Relaxed structures: amorphous As24Ga17Se59

A learned potential made each cell by melting and quenching, and DFT then relaxed it at 0 K.

A cell of the glass, with its volume free (As23Ga17Se58), relaxed in r2SCAN+rVV10:
98
Lattice="13.9909 0 0 0 13.9909 0 0 0 13.9909" pbc="T T T"
As 0.933 1.08 0.115
As 0.44 7.32 0.187
Se 5.653 9.369 0.347
Ga 9.893 5.307 0.907
Se 3.9 6.209 1.065
Se 11.272 11.702 1.109
Se 9.044 8.82 1.521
Se 8.214 3.743 1.607
As 0.947 11.349 1.858
As 5.038 11.279 1.912
As 11.49 8.588 1.977
Se 3.139 0.29 2.291
Se 1.247 3.713 2.436
Se 0.512 7.805 2.563
Se 2.998 10.227 2.596
As 8.803 0.37 2.763
Ga 1.989 5.918 2.829
Se 11.075 6.295 2.846
Se 11.386 2.924 2.899
Se 13.491 0.501 3.068
Ga 11.858 12.622 3.212
Ga 3.099 2.425 3.394
Se 5.177 3.592 3.414
As 1.466 13.097 3.549
As 9.078 2.757 3.614
Se 6.291 10.154 3.594
Se 6.602 0.139 3.667
Ga 9.115 7.516 3.713
Se 7.025 6.541 4.17
Se 13.107 10.858 4.325
Se 9.946 13.182 4.473
As 12.814 2.517 4.762
Se 3.319 6.507 4.763
Ga 6.419 12.123 4.995
Se 9.831 9.258 5.103
Ga 4.253 4.328 5.473
Se 4.118 12.697 5.546
As 7.696 4.833 5.684
Se 2.693 2.441 5.905
Se 13.41 6.433 5.883
Se 1.775 9.625 6.109
Se 11.201 1.911 6.339
Ga 1.652 7.146 6.408
Se 12.853 11.81 6.478
Ga 4.292 0.74 6.743
Se 8.089 11.817 6.723
Se 9.7 5.532 6.774
As 0.62 13.465 6.798
Ga 9.719 7.945 7.044
Se 6.424 1.615 7.207
Se 5.584 5.347 7.271
As -0.001 9.707 7.734
As 2.445 11.864 7.709
As 12.812 5.484 8.005
Se 0.345 3.659 8.238
Ga 12.666 2.002 8.28
Se 2.361 6.574 8.606
Se 7.717 8.194 8.615
Ga 5.904 3.384 8.698
Se 11.133 8.993 8.708
As 7.499 10.742 8.716
Se 5.124 10.525 8.779
As 9.152 2.48 8.85
Se 13.501 13.834 8.866
Se 3.204 0.029 8.96
As 0.144 7.118 9.345
Se 8.727 13.97 9.45
Se 1.009 10.877 9.502
Ga 4.838 12.555 9.98
Se 11.154 2.477 10.24
Se 3.865 3.682 10.172
Se 7.695 3.594 10.303
As 9.466 8.51 10.354
Se 6.685 0.242 10.556
Se 9.897 6.203 10.787
Ga 10.449 0.265 11.304
Se 4.65 7.385 11.304
Se 11.618 12.22 11.299
Se 0.082 5.839 11.364
As 3.866 1.707 11.772
Se 1.461 1.768 11.84
As 5.016 5.132 11.933
Ga 11.838 6.188 12.194
As 6.217 10.507 12.259
Se 4.336 11.998 12.278
Se 9.179 1.216 13.111
As 7.195 13.958 13.062
Se 1.622 9.149 13.154
Se 8.086 11.769 13.187
Ga 3.715 8.077 13.421
Ga 12.528 12.808 13.42
Se 12.585 1.21 13.53
As 3.082 4.586 13.455
Se 12.261 8.337 13.612
Se 11.679 4.387 13.659
Se 1.091 12.574 13.675
Se 8.785 7.196 13.785
Se 4.506 2.666 13.897

A cell of the glass, with its volume free (As25Ga17Se60), relaxed in r2SCAN+rVV10:
102
Lattice="14.3462 0 0 0 14.3462 0 0 0 14.3462" pbc="T T T"
Ga 1.708 9.604 0.097
As 8.468 13.758 0.142
As 5.453 4.988 0.181
Se 10.735 12.937 0.223
As 9.097 7.564 0.287
As 13.037 8.468 0.33
Ga 2.728 12.909 0.334
Se 11.961 5.066 0.413
Se 13.885 10.659 0.374
Ga 9.599 10.905 0.505
As 13.734 3.555 0.615
Se 3.604 10.812 0.94
Se 7.475 11.789 1.23
Se 1.706 7.556 1.435
As 6.077 8.849 1.412
Se 10.969 9.003 1.481
Ga 2.733 1.691 1.551
Se 6.975 3.752 1.566
Se 1.222 14.176 1.781
Se 2.233 3.825 2.405
Se 8.203 8.288 2.391
As 10.162 3.222 2.901
Se 4.614 1.271 3.1
As 0.124 8.165 3.147
Se 9.168 1.02 3.192
Se 4.959 7.762 3.215
Se 13.575 5.966 3.255
As 3.173 9.408 3.39
Se 12.409 2.904 3.68
As 9.686 11.881 4.048
Se 0.704 11.39 4.124
Se 4.32 13.4 4.053
Ga 1.916 13.486 4.151
As 3.25 2.98 4.432
Se 12.397 13.658 4.516
Se 4.862 4.708 4.628
Se 9.619 4.846 4.663
Se 1.753 8.071 5.099
As 10.099 14.118 5.068
Se 7.626 11.524 5.229
Se 4.069 10.705 5.312
As 13.278 6.003 5.615
Se 10.443 8.631 5.637
As 11.409 10.878 5.568
Se 1.35 0.709 5.819
As 11.639 4.113 5.76
As 1.76 10.437 6.055
Se 0.496 4.24 6.246
Ga 13.495 0.073 6.517
As 5.419 4.276 6.943
Se 6.759 2.301 6.952
As 8.335 10.542 7.309
As 2.159 5.442 7.46
Se 10.447 11.941 7.597
Ga 11.547 8.115 7.705
Se 12.25 1.558 7.899
As 3.349 3.264 7.882
As 8.757 3.321 7.935
Se 13.555 9.262 8.152
Se 11.719 5.789 8.279
Se 7.788 5.469 8.391
Se 14.167 12.84 8.473
Se 6.858 11.874 8.67
As 4.62 7.227 8.858
Se 3.546 9.419 8.869
Ga 12.464 11.178 9.007
Se 9.773 8.669 9.446
Ga 9.713 6.239 9.502
Ga 13.376 0.474 9.673
Se 1.209 5.815 9.65
Ga 5.75 10.118 9.81
Se 8.55 2.126 10.057
Se 4.241 3.79 10.052
Se 1.125 1.746 10.19
Se 6.472 7.89 10.23
Se 4.548 0.067 10.265
As 3.364 5.976 10.658
Se 12.427 3.919 10.933
As 2.763 10.89 11.091
Se 11.813 11.462 11.263
Ga 2.605 0.374 11.54
Ga 10.078 3.171 11.511
Ga 10.865 9.336 11.469
Se 12.025 0.307 11.701
Se 9.51 5.629 11.853
Ga 14.316 2.84 11.997
Ga 5.717 13.29 11.976
Se 5.031 10.922 12.073
Se 8.078 13.317 12.109
Se 12.763 7.925 12.168
Se 1.961 8.941 12.15
Ga 11.85 5.701 12.445
Se 6.448 4.104 12.516
Se 1.531 12.799 12.571
Se 8.863 9.436 12.976
Se 13.392 1.115 13.442
Se 1.094 4.378 13.411
Se 3.568 1.747 13.548
Se 9.827 2.343 13.742
As 7.427 2.358 13.926
Se 6.372 7.197 13.936
Se 4.83 14.155 14.23

A cell of the glass, with its volume free (As23Ga17Se58), relaxed in r2SCAN+rVV10:
98
Lattice="13.9379 0 0 0 13.9379 0 0 0 13.9379" pbc="T T T"
Se 11.481 2.225 0.11
Se 7.283 13.072 0.254
Ga 11.238 9.836 0.378
Se 0.807 11.603 0.676
As 4.484 6.392 1.067
Se 6.549 9.475 1.108
Se 0.219 5.079 1.258
As 4.636 1.106 1.495
Se 6.725 5.764 1.644
Ga 10.465 7.285 1.646
Se 12.756 8.333 1.638
Se 2.269 1.565 1.801
Ga 7.851 11.3 1.803
Se 4.341 12.64 1.858
Se 10.203 4.994 2.023
Ga 2.004 13.147 2.014
Se 10.331 11.331 2.163
Ga 7.144 7.876 2.722
Ga 1.245 6.512 2.86
Se 12.861 0.585 3.037
As 7.603 2.835 3.094
Se 3.498 5.38 3.176
Se 2.05 8.764 3.157
Se 9.142 0.929 3.504
As 11.163 2.276 3.534
Se 5.457 1.871 3.653
Se 9.42 7.884 3.777
As 5.215 10.641 3.835
Se 7.248 11.845 4.04
Ga 3.693 7.532 4.294
Se 1.414 12.345 4.296
As 10.226 10.194 4.355
Se 12.638 10.019 4.464
Se 13.502 6.082 4.659
Se 5.886 8.362 4.836
Se 2.058 3.146 5.131
Se 7.691 4.199 5.074
As 3.463 13.393 5.213
As 13.575 13.78 5.185
Ga 13.113 8.123 5.915
Se 11.388 2.479 5.955
Se 4.362 11.341 6.049
Ga 1.154 5.059 6.171
As 10.746 0.203 6.423
Se 6.856 0.433 6.542
As 0.84 1.64 6.525
Se 2.911 6.803 6.565
Ga 6.923 2.788 6.847
Se 11.095 7.682 7.079
Se 1.392 8.506 7.236
Se 8.666 11.64 7.177
Se 2.481 0.088 7.295
Se 7.849 6.511 7.689
Se 4.872 3.495 7.936
As 8.732 0.001 7.963
As 9.695 5.043 8.13
Se 13.791 5.139 8.23
As 10.611 10.748 8.236
As 12.409 0.193 8.298
Se 5.607 8.985 8.63
Se 8.348 3.046 8.929
Ga 0.864 7.136 9.271
Se 2.936 11.524 9.333
Se 11.838 2.235 9.448
Ga 11.359 7.7 9.477
Ga 7.673 7.934 9.593
Se 11.22 12.55 9.727
Ga 0.077 3.217 9.752
As 6.211 3.944 9.839
Se 2.142 2 9.889
Ga 5.114 10.846 10.046
Se 3 6.234 10.121
Se 9.635 9.426 10.128
As 4.824 0.312 10.306
Se 10.434 5.665 10.327
Se 6.74 12.613 10.253
Se 13.35 8.51 10.484
Ga 4.698 7.903 10.691
Se 5.765 2.152 11.509
Se 6.729 7.14 11.639
Se 9.464 0.49 11.726
As 2.462 11.498 11.669
Se 0.046 13.903 11.66
Se 0.246 4.013 12.067
As 1.648 1.699 12.228
Se 4.369 9.905 12.211
As 8.438 12.36 12.282
Ga 2.202 5.569 12.402
Se 3.776 13.517 12.369
Se 11.903 11.292 12.598
Se 8.657 3.846 12.741
Se 1.603 7.733 13.28
Se 4.118 4.579 13.492
Se 9.723 8.199 13.537
As 10.788 4.523 13.683
As 13.376 6.809 13.715
As 9.106 1.698 13.783
As 13.046 13.054 13.771

A cell of the glass, with its volume free (As25Ga17Se60), relaxed in r2SCAN+rVV10:
102
Lattice="14.2214 0 0 0 14.2214 0 0 0 14.2214" pbc="T T T"
Se 4.671 11.117 0.212
Se 10.217 10.811 0.336
Se 7.841 13.647 0.645
Se 7.394 8.235 0.805
As 11.988 9.293 0.79
Se 13.173 4.218 0.963
Se 1.824 13.16 1.153
As 1.539 9.614 1.419
As 0.542 7.284 1.527
As 11.123 3.068 1.564
Ga 6.947 5.991 1.638
As 4.208 12.943 1.742
As 4.007 9.517 1.885
Se 5.887 2.383 2.146
Se 12.842 12.707 2.08
As 3.532 2.352 2.611
As 10.522 5.263 2.605
Se 4.833 6.134 3.058
Se 11.725 8.523 3.078
As 7.942 13.609 3.094
As 0.695 12.935 3.223
Ga 13.748 4.401 3.288
Se 8.309 5.185 3.419
Se 9.731 1.072 3.564
Se 1.149 6.124 3.559
Se 4.103 11.421 3.565
Se 1.021 10.41 3.691
Se 9.325 11.745 3.669
Ga 11.2 13.196 3.767
As 5.048 3.775 3.892
Se 0.15 2.13 4.008
As 12.876 10.129 4.427
Se 3.578 0.772 4.466
Se 11.707 4.924 4.671
Se 6.892 8.584 5.183
As 5.407 6.709 5.466
Ga 2.022 2.106 5.71
Se 3.279 7.786 5.793
Se 5.959 13.525 5.781
Ga 13.092 1.299 5.918
Se 12.082 13.392 5.948
Ga 9.581 1.689 5.968
Se 7.549 3.011 6.04
Se 13.761 8.566 6.04
As 5.392 10.183 6.208
Se 2.896 4.178 6.37
Se 11.519 3.038 6.595
Se 7.223 11.675 6.599
As 0.95 12.713 6.883
Ga 6.768 0.967 7.268
Se 10.485 10.3 7.296
Se 0.776 0.92 7.49
Se 3.151 12.279 7.597
Se 9.008 0.054 7.691
Se 14.084 5.627 7.781
Ga 12.777 9.819 7.78
Se 10.812 6.68 8.039
As 3.119 8.383 8.17
Ga 7.627 3.856 8.358
Se 7.172 6.182 8.357
Ga 2.058 4.913 8.515
Se 5.273 9.415 8.49
Se 13.691 11.998 8.649
As 9.627 8.643 8.778
Se 5.716 2.314 9.014
Se 3.543 6.464 9.512
Se 12.033 0.491 9.586
Se 9.588 3.609 9.609
As 12.636 6.323 9.553
Ga 9.815 1.282 9.685
As 3.384 13.321 9.766
Se 13.241 8.741 9.929
Se 5.682 12.79 9.959
Se 1.878 3.06 10.108
Se 10.636 11.5 10.612
As 6.909 5.994 10.743
Ga 6.171 0.755 10.834
As 10.94 9.176 10.852
Se 2.599 11.528 11.227
As 0.448 12.437 11.243
Se 6.421 8.258 11.323
Se 8.463 0.212 11.434
Ga 12.714 1.323 11.692
Se 12.355 3.651 11.822
Se 9.15 6.004 11.825
Ga 0.405 4.127 11.857
As 3.538 3.25 12.046
Se 0.809 0.653 12.229
Se 0.736 6.436 12.295
Se 4.53 1.159 12.543
Se 13.745 10.971 12.797
Ga 11.476 11.93 12.83
As 9.095 8.088 13.031
Ga 5.695 7.357 13.431
Se 11.604 0.072 13.524
Se 1.625 2.698 13.514
Se 3.424 8.222 13.546
Ga 9.307 0.87 13.666
Se 5.903 5.029 13.946
Se 9.492 3.234 14.073
As 2.195 6.231 14.184
Se 11.041 7.167 14.181

A cell of the glass, with its volume free (As23Ga17Se58), relaxed in r2SCAN+rVV10:
98
Lattice="14.0551 0 0 0 14.0551 0 0 0 14.0551" pbc="T T T"
Se 13.071 4.624 0.343
Se 10.583 2.09 0.69
As 12.948 2.301 1.045
Se 6.459 9.699 1.186
Ga 13.781 11.422 1.381
Se 1.341 13.133 1.505
Se 10.56 8.783 1.605
Ga 8.868 10.419 1.563
Se 7.553 0.899 1.719
Ga 5.348 -0.001 2.117
As 2.534 9.639 2.121
Se 0.169 9.219 2.2
Se 6.77 4.724 2.392
Se 3.207 7.323 2.424
Se 3.951 1.735 2.92
Se 11.985 12.423 2.964
Se 1.673 4.672 3.142
As 7.318 2.622 3.263
Se 12.732 2.667 3.518
As 6.363 10.565 3.546
Se 4.666 12.233 3.502
Se 8.484 11.652 3.593
As 1.109 2.635 4.261
Se 8.721 7.219 4.302
As 4.657 7.991 4.285
Ga 12.087 0.44 4.368
As 9.449 3.067 4.506
Ga 7.024 5.59 4.647
As 11.714 10.656 4.726
As 5.336 2.328 4.766
Se 12.871 6.465 4.822
Se 9.832 0.77 5.121
As 1.148 5.908 5.201
As 1.094 12.24 5.264
Se 2.847 9.14 5.406
Se 6.069 0.232 5.72
Se 4.878 6.076 5.669
Se 13.815 10.366 5.908
Se 13.78 0.095 6.16
Se 7.909 3.894 6.201
Se 0.924 3.753 6.359
Se 10.575 11.851 6.427
Ga 8.61 7.814 6.529
As 4.279 10.696 6.558
Se 7.567 9.919 6.927
Ga 12.421 6.068 7.13
Se 2.533 12.257 7.208
Se 11.43 3.904 7.373
As 7.45 1.18 7.492
Ga 12.277 12.917 7.765
Se 10.693 7.713 7.945
Se 7.278 6.536 8.226
Se 7.674 12.96 8.345
As 5.334 2.117 8.474
Se 0.31 6.269 8.547
Se 11.031 0.769 8.668
Se 4.346 9.51 8.707
As 6.682 9.016 8.932
As 9.824 4.021 9.087
As 13.72 8.534 9.158
Se 13.701 11.723 9.186
As 9.362 6.482 9.564
Se 4.456 0.258 9.679
Se 0.742 2.069 9.724
Ga 9.505 13.457 9.999
Se 6.318 3.536 10.203
Ga 12.517 1.769 10.313
Se 10.401 11.305 10.367
Ga 6.523 13.461 10.496
Se 3.015 4.745 10.642
Se 1.371 9.135 10.815
Se 11.521 3.958 10.953
Se 12.26 7.99 11.035
Se 6.345 11.154 11.426
Ga 13.583 12.358 11.455
Se 8.245 0.66 11.559
As 4.471 2.984 11.611
Se 1.987 12.818 11.591
Ga 1.062 0.997 11.841
As 3.588 6.784 11.914
Ga 8.785 10.811 11.957
Se 12.702 0.406 12.329
As 0.988 4.34 12.314
Se 8.41 8.519 12.46
As 13.946 8.694 12.651
Se 5.704 6.125 12.861
Se 12.739 10.904 13.224
Ga 10.883 4.069 13.399
Se 1.917 2.454 13.532
As 10.395 7.69 13.479
Se 1.947 6.176 13.584
Se 5.088 4.029 13.663
Se 2.882 9.826 13.747
Ga 6.474 11.693 13.792
Ga 2.683 12.22 13.835
Se 9.216 5.644 13.936
Se 4.845 13.473 13.857
Se 8.873 12.228 13.983

A cell of the glass, with its volume free (As25Ga17Se60), relaxed in r2SCAN+rVV10:
102
Lattice="14.3067 0 0 0 14.3067 0 0 0 14.3067" pbc="T T T"
Se 1.696 10.187 0.026
Se 5.781 5.445 0.317
As 9.594 1.487 0.494
As 4.662 12.88 0.463
Ga 5.491 7.864 0.592
As 0.732 13.524 0.602
Se 12.136 8.807 0.692
Se 9.83 5.782 0.866
Se 5.959 0.542 1.055
Se 2.122 6.101 1.224
Se 9.653 13.461 1.171
Ga 13.98 10.225 1.273
Se 13.235 4.466 1.524
Se 7.528 8.841 1.514
Se 13.236 12.449 1.632
Se 0.17 1.319 1.69
Se 2.749 12.9 2.114
As 7.79 3.425 2.579
As 11.194 4.798 2.595
Se 4.159 8.573 2.563
Ga 8.868 7.005 2.663
Se 10.117 2.524 2.766
As 3.83 6.084 2.919
As 12.318 7.89 2.877
Ga 1.858 0.661 3.189
As 5.216 0.688 3.415
Se 6.271 11.624 3.396
Se 0.055 9.3 3.588
Se 3.494 2.324 3.676
As 6.343 9.27 3.666
Se 7.748 5.321 4.021
Se 10.26 8.475 4.005
Se 11.423 14.116 4.236
Se 7.09 1.885 4.323
As 0.905 4.7 4.366
Se 2.676 6.271 4.971
Se 0.74 13.644 5.004
Ga 0.194 11.163 5.21
As 10.969 12.012 5.293
Se 13.357 5.771 5.44
Ga 5.957 12.033 5.755
Se 10.094 3.12 6.044
Se 1.101 3.075 6.145
Ga 11.333 1.164 6.21
Se 4.652 13.995 6.333
Se 2.25 10.69 6.529
Se 7.315 6.972 6.696
As 7.892 9.305 6.655
Ga 2.39 13.128 6.686
Se 12.738 11.32 6.756
Se 5.563 9.997 6.934
As 9.901 13.415 7.036
Se 7.863 12.229 7.243
As 13.69 4.271 7.365
Se 13.151 0.864 7.681
Se 10.806 6.06 8.091
Ga 9.879 3.836 8.281
Se 7.37 4.257 8.44
Se 13.835 8.751 8.429
Se 7.513 0.999 8.706
Se 1.105 5.402 8.674
Se 9.091 9.398 8.805
Ga 1.721 9.617 8.751
Se 2.167 14.268 8.786
As 7.143 6.589 9.025
As 4.53 14.191 9.043
Se 3.658 8.33 9.236
Se 10.453 12.867 9.367
Ga 11.948 0.589 9.682
As 9.485 7.224 9.71
As 13.866 6.843 9.849
Ga 6.739 2.695 10.216
As 13.484 11.933 10.224
Ga 8.174 13.581 10.183
Se 4.342 2.074 10.312
Se 10.584 2.54 10.28
Se 6.553 11.815 10.313
As 12.507 4.266 10.596
Se 1.577 11.288 10.58
Ga 3.121 7.391 11.316
Se 13.482 14.061 11.337
Se 3.545 5.083 11.569
As 6.586 8.918 11.611
Se 14.19 3.279 11.972
Se 0.783 7.427 11.977
Se 12.606 10.481 11.957
Se 7.564 3.496 12.341
Se 11.357 5.422 12.334
As 6.477 5.633 12.254
Ga 0.548 9.841 12.3
Se 8.282 0.03 12.442
As 6.995 11.176 12.598
Se 9.347 10.786 12.659
Se 3.727 13.685 12.698
As 4.687 1.595 12.911
Se 8.105 7.493 12.857
Se 4.464 8.866 12.935
As 10.176 13.012 13.139
Ga 12.509 3.767 13.636
Se 11.722 1.493 13.797
Ga 3.407 4.806 13.936
Se 2.823 2.483 14.035
